Relaxed structures: R3m InSe(0001) on Fd-3m Si(111)

7 cells of InSe(0001) on 7 of Si(111), with [14-50] along [2-31]; the film is strained by −4.5% and −4.5% in the plane and +2.8% along its normal. The learned potential PET-MAD placed the film on the substrate, for up to three pairs of terminations. DFT then relaxed up to 6 Å on each side of the interface, with the rest of the substrate held and the rest of the film rigid, and the same atoms of each slab alone.

The interface (7 H, 42 In, 42 Se and 112 Si atoms), relaxed in r2SCAN+rVV10:
203
Lattice="-1.9202 9.9774 0 -7.6806 -6.6516 0 0 0 64" pbc="T T F"
H -5.749 -3.32 7.357
H -7.669 0.006 7.357
H -3.829 0.006 7.357
H -9.589 3.332 7.357
H -5.749 3.332 7.357
H -1.909 3.332 7.357
H -3.829 6.657 7.357
Si -5.752 -3.322 8.851
Si -7.672 0.004 8.851
Si -3.832 0.004 8.851
Si -9.592 3.33 8.851
Si -5.752 3.33 8.851
Si -1.911 3.33 8.851
Si -3.832 6.655 8.851
Si -7.673 -2.215 9.607
Si -3.833 -2.215 9.607
Si -5.753 1.111 9.607
Si -1.913 1.111 9.607
Si -7.673 4.437 9.607
Si -3.833 4.437 9.607
Si -1.912 7.763 9.607
Si -7.671 -2.214 11.956
Si -3.831 -2.214 11.956
Si -5.751 1.112 11.956
Si -1.911 1.112 11.956
Si -7.671 4.438 11.956
Si -3.831 4.438 11.956
Si -1.911 7.764 11.956
Si -7.671 -4.431 12.736
Si -5.751 -1.106 12.736
Si -1.911 -1.106 12.736
Si -7.671 2.22 12.736
Si -3.831 2.22 12.736
Si -5.751 5.546 12.736
Si -1.91 5.546 12.736
Si -7.681 -4.434 15.082
Si -5.76 -1.109 15.082
Si -1.92 -1.109 15.082
Si -7.681 2.217 15.082
Si -3.84 2.217 15.082
Si -5.76 5.543 15.082
Si -1.92 5.543 15.082
Si -5.76 -3.326 15.866
Si -7.681 0 15.866
Si -3.84 0 15.866
Si 0 0 15.866
Si -5.76 3.326 15.866
Si -1.92 3.326 15.866
Si -3.84 6.652 15.866
Si -5.76 -3.326 18.218
Si -7.681 0 18.218
Si -3.84 0 18.218
Si 0 0 18.218
Si -5.76 3.326 18.218
Si -1.92 3.326 18.218
Si -3.84 6.652 18.218
Si -7.681 -2.217 19.002
Si -3.84 -2.217 19.002
Si -5.76 1.109 19.002
Si -1.92 1.109 19.002
Si -7.681 4.434 19.002
Si -3.84 4.434 19.002
Si -1.92 7.76 19.002
Si -7.681 -2.217 21.354
Si -3.84 -2.217 21.354
Si -5.76 1.109 21.354
Si -1.92 1.109 21.354
Si -7.681 4.434 21.354
Si -3.84 4.434 21.354
Si -1.92 7.76 21.354
Si -7.681 -4.434 22.137
Si -5.76 -1.109 22.137
Si -1.92 -1.109 22.137
Si -7.681 2.217 22.137
Si -3.84 2.217 22.137
Si -5.76 5.543 22.137
Si -1.92 5.543 22.137
Si -7.681 -4.434 24.489
Si -5.76 -1.109 24.489
Si -1.92 -1.109 24.489
Si -7.681 2.217 24.489
Si -3.84 2.217 24.489
Si -5.76 5.543 24.489
Si -1.92 5.543 24.489
Si -5.76 -3.326 25.273
Si -7.681 0 25.273
Si -3.84 0 25.273
Si 0 0 25.273
Si -5.76 3.326 25.273
Si -1.92 3.326 25.273
Si -3.84 6.652 25.273
Si -5.765 -3.32 27.623
Si -7.682 0.006 27.632
Si -3.835 0.007 27.622
Si -0.007 0.006 27.622
Si -5.762 3.326 27.625
Si -1.916 3.324 27.623
Si -3.84 6.655 27.626
Si -7.685 -2.215 28.414
Si -3.844 -2.21 28.396
Si -5.751 1.109 28.411
Si -1.92 1.114 28.426
Si -7.686 4.434 28.391
Si -3.833 4.432 28.395
Si -1.923 7.772 28.408
Si -3.831 -2.206 30.748
Si -7.679 4.443 30.738
Si -3.833 4.432 30.744
Si -7.689 -2.218 30.776
Si -5.74 1.116 30.767
Si -1.914 1.113 30.786
Si -1.918 7.769 30.762
Si -7.663 -4.433 31.538
Si -5.762 -1.107 31.503
Si -1.917 -1.113 31.538
Si -7.661 2.224 31.478
Si -5.751 5.546 31.48
Si -1.927 5.555 31.518
Si -3.835 2.232 31.555
Se -7.686 2.247 33.835
Se -5.723 5.484 33.759
Se -7.749 -4.56 33.883
Se -5.753 -1.135 33.872
Se -2.092 -1.129 33.86
Se -3.754 2.33 33.894
Se -1.931 5.654 33.863
In -7.774 -2.306 35.308
In -5.664 1.148 35.296
In -7.6 4.454 35.547
In -2.01 8.078 35.489
In -3.997 -2.448 35.605
In -3.764 4.667 35.686
In -2.007 0.989 35.776
In -7.457 -6.121 37.921
In -2.761 2.933 37.937
In -5.786 5.317 37.918
In -6.867 -2.307 38.017
In -3.305 -0.828 37.952
In -6.345 1.52 38.033
In -2.251 6.696 37.992
Se -6.063 -4.353 39.366
Se -5.515 -0.552 39.366
Se -1.949 0.874 39.366
Se -8.532 1.824 39.366
Se -4.966 3.249 39.366
Se -1.4 4.674 39.366
Se -4.418 7.05 39.366
Se -4.702 -2.614 42.527
Se -7.72 -0.238 42.527
Se -4.154 1.187 42.527
Se -0.588 2.612 42.527
Se -7.171 3.562 42.527
Se -3.605 4.988 42.527
Se -3.057 8.789 42.527
In -6.073 -4.356 43.893
In -5.525 -0.555 43.893
In -1.959 0.87 43.893
In -8.542 1.82 43.893
In -4.976 3.245 43.893
In -1.41 4.671 43.893
In -4.427 7.046 43.893
In -6.064 -4.353 46.668
In -5.516 -0.553 46.668
In -1.95 0.873 46.668
In -8.533 1.823 46.668
In -4.967 3.248 46.668
In -1.401 4.674 46.668
In -4.418 7.049 46.668
Se -4.692 -2.611 48.037
Se -7.709 -0.235 48.037
Se -4.143 1.19 48.037
Se -0.577 2.616 48.037
Se -7.161 3.566 48.037
Se -3.595 4.991 48.037
Se -3.046 8.792 48.037
Se -7.445 -6.098 51.198
Se -6.897 -2.297 51.198
Se -3.331 -0.872 51.198
Se -6.348 1.504 51.198
Se -2.782 2.929 51.198
Se -5.8 5.304 51.198
Se -2.234 6.73 51.198
In -4.702 -2.614 52.564
In -7.719 -0.239 52.564
In -4.153 1.187 52.564
In -0.587 2.612 52.564
In -7.17 3.562 52.564
In -3.604 4.988 52.564
In -3.056 8.789 52.564
In -4.695 -2.617 55.337
In -7.712 -0.241 55.337
In -4.146 1.184 55.337
In -0.58 2.61 55.337
In -7.163 3.56 55.337
In -3.598 4.985 55.337
In -3.049 8.786 55.337
Se -7.437 -6.102 56.706
Se -6.889 -2.301 56.706
Se -3.322 -0.876 56.706
Se -6.34 1.5 56.706
Se -2.774 2.925 56.706
Se -5.791 5.301 56.706
Se -2.225 6.726 56.706

The strained slab of R3m InSe(0001) alone (42 In and 42 Se atoms), relaxed in r2SCAN+rVV10:
84
Lattice="-1.9202 9.9774 0 -7.6806 -6.6516 0 0 0 36" pbc="T T F"
Se -6.029 -4.254 6.579
Se -5.484 -0.452 6.58
Se -1.918 0.973 6.579
Se -8.501 1.925 6.579
Se -4.933 3.347 6.578
Se -1.366 4.772 6.579
Se -4.384 7.15 6.579
In -7.404 -5.994 7.947
In -6.854 -2.196 7.948
In -3.29 -0.769 7.948
In -6.307 1.606 7.948
In -2.74 3.03 7.947
In -5.756 5.406 7.948
In -2.19 6.832 7.947
In -7.411 -5.994 10.719
In -6.862 -2.193 10.72
In -3.296 -0.768 10.719
In -6.314 1.607 10.72
In -2.747 3.033 10.72
In -5.764 5.408 10.72
In -2.198 6.834 10.719
Se -6.04 -4.251 12.082
Se -5.491 -0.451 12.082
Se -1.925 0.975 12.082
Se -8.509 1.925 12.082
Se -4.943 3.35 12.082
Se -1.377 4.776 12.082
Se -4.394 7.151 12.082
Se -4.679 -2.513 15.243
Se -7.696 -0.137 15.243
Se -4.13 1.288 15.243
Se -0.564 2.714 15.243
Se -7.148 3.664 15.243
Se -3.582 5.089 15.243
Se -3.033 8.89 15.243
In -6.05 -4.255 16.609
In -5.501 -0.454 16.609
In -1.935 0.971 16.609
In -8.518 1.921 16.609
In -4.952 3.347 16.609
In -1.386 4.772 16.609
In -4.404 7.148 16.609
In -6.041 -4.252 19.385
In -5.492 -0.451 19.385
In -1.926 0.974 19.385
In -8.509 1.924 19.385
In -4.944 3.35 19.385
In -1.377 4.775 19.385
In -4.395 7.151 19.385
Se -4.668 -2.509 20.753
Se -7.686 -0.134 20.753
Se -4.12 1.292 20.753
Se -0.554 2.717 20.753
Se -7.137 3.667 20.753
Se -3.571 5.092 20.753
Se -3.023 8.893 20.753
Se -7.422 -5.997 23.914
Se -6.873 -2.196 23.914
Se -3.307 -0.771 23.914
Se -6.325 1.605 23.914
Se -2.759 3.03 23.914
Se -5.776 5.406 23.914
Se -2.21 6.831 23.914
In -4.678 -2.513 25.28
In -7.696 -0.137 25.28
In -4.13 1.288 25.28
In -0.563 2.713 25.28
In -7.147 3.664 25.28
In -3.581 5.089 25.28
In -3.032 8.89 25.28
In -4.671 -2.515 28.054
In -7.689 -0.14 28.054
In -4.123 1.286 28.054
In -0.557 2.711 28.054
In -7.14 3.661 28.054
In -3.574 5.087 28.054
In -3.025 8.888 28.054
Se -7.414 -6 29.422
Se -6.865 -2.2 29.422
Se -3.299 -0.774 29.422
Se -6.316 1.601 29.422
Se -2.75 3.027 29.422
Se -5.768 5.402 29.422
Se -2.202 6.827 29.422
